Relaxed structures: MgAl2P2

In MgAl2P2, every Mg atom was replaced by Be, Ca or Sr. Each began in the structure of MgAl2P2, and the atoms and the lattice relaxed within its symmetry.

MgAl2P2 (P63/mmc), relaxed in PBEsol+D3 (GPAW):
{"group": "P6_3/mmc", "cell": {"a": 3.694, "c": 16.094}, "sites": [["Al", "4f", "1/3", "2/3", 0.1703], ["Mg", "2a", 0, 0, 0], ["P", "4f", "1/3", "2/3", 0.6032]]}

MgAl2P2 (P63/mmc), relaxed in r2SCAN+D3(BJ) (VASP):
{"group": "P6_3/mmc", "cell": {"a": 3.702, "c": 16.084}, "sites": [["Al", "4f", "1/3", "2/3", 0.1699], ["Mg", "2a", 0, 0, 0], ["P", "4f", "1/3", "2/3", 0.6036]]}

MgAl2P2 (P63/mmc), relaxed in HSE06 (VASP):
{"group": "P6_3/mmc", "cell": {"a": 3.715, "c": 16.192}, "sites": [["Al", "4f", "1/3", "2/3", 0.1701], ["Mg", "2a", 0, 0, 0], ["P", "4f", "1/3", "2/3", 0.6039]]}

MgAl2P2 (P63/mmc), relaxed in r2SCANh (VASP):
{"group": "P6_3/mmc", "cell": {"a": 3.716, "c": 16.164}, "sites": [["Al", "4f", "1/3", "2/3", 0.1699], ["Mg", "2a", 0, 0, 0], ["P", "4f", "1/3", "2/3", 0.604]]}

MgAl2P2 (P63/mmc), relaxed in LDA (SIESTA):
{"group": "P6_3/mmc", "cell": {"a": 3.693, "c": 16.096}, "sites": [["Al", "4f", "1/3", "2/3", 0.1702], ["Mg", "2a", 0, 0, 0], ["P", "4f", "1/3", "2/3", 0.6033]]}

BeAl2P2 (P63/mmc), unstable to distortion according to a learned potential, relaxed in PBEsol (VASP):
{"group": "P6_3/mmc", "cell": {"a": 3.546, "c": 15.337}, "sites": [["Al", "4f", "1/3", "2/3", 0.1656], ["Be", "2a", 0, 0, 0], ["P", "4f", "1/3", "2/3", 0.5854]]}

BeAl2P2 (P63/mmc), unstable to distortion according to a learned potential, relaxed in r2SCAN+D3(BJ) (VASP):
{"group": "P6_3/mmc", "cell": {"a": 3.558, "c": 15.276}, "sites": [["Al", "4f", "1/3", "2/3", 0.1657], ["Be", "2a", 0, 0, 0], ["P", "4f", "1/3", "2/3", 0.5882]]}

BeAl2P2 (P63/mmc), unstable to distortion according to a learned potential, relaxed in HSE06 (VASP):
{"group": "P6_3/mmc", "cell": {"a": 3.562, "c": 15.347}, "sites": [["Al", "4f", "1/3", "2/3", 0.1656], ["Be", "2a", 0, 0, 0], ["P", "4f", "1/3", "2/3", 0.5875]]}

CaAl2P2 (P63/mmc), relaxed in PBEsol (VASP):
{"group": "P6_3/mmc", "cell": {"a": 3.81, "c": 16.69}, "sites": [["Al", "4f", "1/3", "2/3", 0.1726], ["Ca", "2a", 0, 0, 0], ["P", "4f", "1/3", "2/3", 0.6121]]}

CaAl2P2 (P63/mmc), relaxed in r2SCAN+D3(BJ) (VASP):
{"group": "P6_3/mmc", "cell": {"a": 3.811, "c": 16.675}, "sites": [["Al", "4f", "1/3", "2/3", 0.1729], ["Ca", "2a", 0, 0, 0], ["P", "4f", "1/3", "2/3", 0.6133]]}

CaAl2P2 (P63/mmc), relaxed in HSE06 (VASP):
{"group": "P6_3/mmc", "cell": {"a": 3.825, "c": 16.79}, "sites": [["Al", "4f", "1/3", "2/3", 0.1731], ["Ca", "2a", 0, 0, 0], ["P", "4f", "1/3", "2/3", 0.6136]]}

SrAl2P2 (P63/mmc), relaxed in PBEsol+D3 (GPAW):
{"group": "P6_3/mmc", "cell": {"a": 3.856, "c": 17.117}, "sites": [["Al", "4f", "1/3", "2/3", 0.1753], ["P", "4f", "1/3", "2/3", 0.6184], ["Sr", "2a", 0, 0, 0]]}

SrAl2P2 (P63/mmc), relaxed in r2SCAN+D3(BJ) (VASP):
{"group": "P6_3/mmc", "cell": {"a": 3.88, "c": 17.197}, "sites": [["Al", "4f", "1/3", "2/3", 0.1753], ["P", "4f", "1/3", "2/3", 0.6195], ["Sr", "2a", 0, 0, 0]]}

SrAl2P2 (P63/mmc), relaxed in HSE06 (VASP):
{"group": "P6_3/mmc", "cell": {"a": 3.893, "c": 17.273}, "sites": [["Al", "4f", "1/3", "2/3", 0.1754], ["P", "4f", "1/3", "2/3", 0.6194], ["Sr", "2a", 0, 0, 0]]}

SrAl2P2 (P63/mmc), relaxed in r2SCANh (VASP):
{"group": "P6_3/mmc", "cell": {"a": 3.894, "c": 17.272}, "sites": [["Al", "4f", "1/3", "2/3", 0.1753], ["P", "4f", "1/3", "2/3", 0.6196], ["Sr", "2a", 0, 0, 0]]}

SrAl2P2 (P63/mmc), relaxed in LDA (SIESTA):
{"group": "P6_3/mmc", "cell": {"a": 3.862, "c": 16.993}, "sites": [["Al", "4f", "1/3", "2/3", 0.1747], ["P", "4f", "1/3", "2/3", 0.6177], ["Sr", "2a", 0, 0, 0]]}
